Relaxed structures from a DFT study of the aqueous cleavage of the Si-N bond of Si(NHSiH3)(OH)2-NHSiH3 (a cluster model of silicon nitride) by HF with H3O⁺; 3 further explicit waters, its parts already together

They can include metastable forms and fragments. Learned potentials proposed many of the starting structures.

The reactants' complex (1 F, 20 H, 2 N, 6 O and 3 Si atoms, charge +1, singlet), relaxed in B3LYP-D4 in a continuum of water:
32
pbc="F F F"
O -2.118 -1.148 -0.491
Si -0.51 -1.148 -0.663
O 0.353 -1.913 0.468
N -0.105 -1.711 -2.208
Si 1.426 -2.294 -2.801
N -0.003 0.62 -0.564
Si 0.186 1.534 -2.134
F -2.993 -1.156 1.982
O -1.561 0.481 2.898
O -1.777 2.312 0.908
O 2.392 1.06 0.948
O 0.946 -0.497 2.65
H -2.515 -1.156 0.418
H 0.574 -1.477 1.336
H -0.888 -1.798 -2.859
H 2.489 -1.699 -1.959
H 1.532 -3.774 -2.737
H 1.592 -1.871 -4.212
H 0.897 0.714 -0.036
H 0.343 2.951 -1.751
H -1.045 1.304 -2.912
H 1.391 1.008 -2.797
H -2.331 -0.413 2.432
H -0.624 0.149 2.86
H -0.688 1.158 0.016
H -1.612 1.23 2.252
H -2.688 2.396 0.583
H -1.459 3.222 1.023
H 2.589 1.996 1.115
H 3.22 0.679 0.615
H 1.41 -0.874 3.413
H 1.577 0.12 2.207

The products' complex (1 F, 20 H, 2 N, 6 O and 3 Si atoms, charge +1, singlet), relaxed in B3LYP-D4 in a continuum of water:
32
pbc="F F F"
O 2.545 0.119 -0.521
Si 1.9 -1.332 -0.184
O 0.996 -1.381 1.17
N 0.956 -1.964 -1.445
Si 1.099 -1.769 -3.164
N -1.508 -0.012 0.907
Si -3.058 -0.629 1.632
F 3.216 -2.244 0.065
O 0.019 2.219 1.811
O 1.567 0.341 3.077
O 0.79 2.129 -0.817
O -1.477 0.921 -1.796
H 1.927 0.885 -0.665
H 1.256 -0.803 1.951
H -1.347 0.304 -2.535
H 2.359 -1.041 -3.439
H 1.116 -3.087 -3.846
H -0.042 -0.991 -3.72
H -1.593 0.225 -0.107
H -4.055 0.439 1.435
H -3.391 -1.86 0.892
H -2.77 -0.883 3.056
H 0.196 -2.578 -1.142
H -1.149 0.859 1.361
H -0.252 3.086 2.149
H 0.344 2.366 0.89
H 1.193 0.133 3.947
H 1.028 1.093 2.732
H -0.014 1.768 -1.264
H 1.08 2.884 -1.351
H -2.216 1.49 -2.064
H -0.716 -0.687 0.986

An intermediate (1 F, 20 H, 2 N, 6 O and 3 Si atoms, charge +1, singlet), relaxed in B3LYP-D4 in a continuum of water:
32
pbc="F F F"
O 1.651 -2.22 1.262
Si 0.618 -1.05 0.685
O 0.998 0.561 1.06
N 1.869 -0.826 -0.83
Si 3.442 0.002 -0.496
N -0.678 -1.418 -0.386
Si -2.284 -1.93 0.018
F -0.431 -1.165 2.06
O 0.405 0.943 -2.775
O -0.007 2.3 -0.593
O -2.376 2.239 0.262
O -1.959 1.099 2.683
H 1.388 -2.617 2.105
H 0.713 0.864 1.937
H 2.038 -1.758 -1.226
H 3.889 -0.319 0.87
H 4.415 -0.507 -1.489
H 3.221 1.447 -0.688
H -0.483 -1.434 -1.385
H -3.08 -0.879 0.698
H -2.958 -2.263 -1.264
H -2.305 -3.137 0.883
H -0.384 0.576 -3.205
H 0.892 1.403 -3.478
H 1.39 -0.3 -1.582
H 0.455 1.683 0.067
H -1.015 2.286 -0.306
H 0.088 1.842 -1.493
H -2.284 1.797 1.151
H -2.95 1.656 -0.26
H -1.508 0.242 2.547
H -2.77 0.885 3.168

An intermediate (1 F, 20 H, 2 N, 6 O and 3 Si atoms, charge +1, singlet), relaxed in B3LYP-D4 in a continuum of water:
32
pbc="F F F"
O 0.424 -0.45 0.978
Si 1.055 -0.055 -0.491
O 0.448 1.105 -1.465
N 0.016 -1.501 -1.268
Si 0.056 -3.093 -0.402
N 2.237 1.32 0.271
Si 1.455 2.898 0.714
F 2.406 -0.84 -0.98
O -2.84 -0.804 -1.207
O 1.384 0.76 3.154
O -2.326 -0.189 1.388
O -1.707 0.863 -3.035
H 0.776 -0.037 1.812
H -0.335 0.979 -2.068
H 0.317 -1.625 -2.243
H 1.4 -3.284 0.173
H -0.233 -4.134 -1.413
H -0.995 -3.058 0.629
H 2.743 0.937 1.079
H 1.468 3.735 -0.5
H 0.088 2.624 1.186
H 2.276 3.514 1.777
H -1.354 -0.318 1.309
H -2.618 -0.859 2.024
H -0.985 -1.224 -1.335
H -3.481 -1.524 -1.305
H 0.686 1.131 3.717
H 1.897 0.18 3.74
H -2.788 -0.602 -0.238
H 2.968 1.501 -0.428
H -2.287 0.329 -2.442
H -2.151 1.72 -3.13

An intermediate (1 F, 20 H, 2 N, 6 O and 3 Si atoms, charge +1, singlet), relaxed in B3LYP-D4 in a continuum of water:
32
pbc="F F F"
O -0.766 -1.112 0.025
Si 0.18 -0.058 -0.879
O 0.965 1.148 0.005
N 0.482 -0.266 -2.554
Si -0.445 0.377 -3.873
N 1.691 -1.242 -0.38
Si 1.458 -3.033 -0.558
F -1.168 0.971 -1.212
O -2.488 2.421 0.756
O -0.174 -1.379 2.713
O -1.043 2.547 3.038
O 0.875 0.953 2.633
H -1.72 -0.939 -0.005
H 0.599 2.038 -0.124
H 1.295 -0.805 -2.847
H 0.196 -0.117 -5.118
H -0.451 1.862 -3.91
H -1.856 -0.084 -3.856
H 1.92 -1.043 0.603
H 0.839 -3.52 0.687
H 0.612 -3.27 -1.742
H 2.8 -3.625 -0.747
H -2.688 3.294 0.383
H -2.036 1.935 0.036
H 2.527 -0.933 -0.892
H -1.595 2.513 2.209
H -0.431 -1.419 1.761
H 0.441 -2.117 2.847
H -1.628 2.256 3.755
H 0.088 1.606 2.85
H 0.506 -0.001 2.759
H 1.018 1.041 1.638
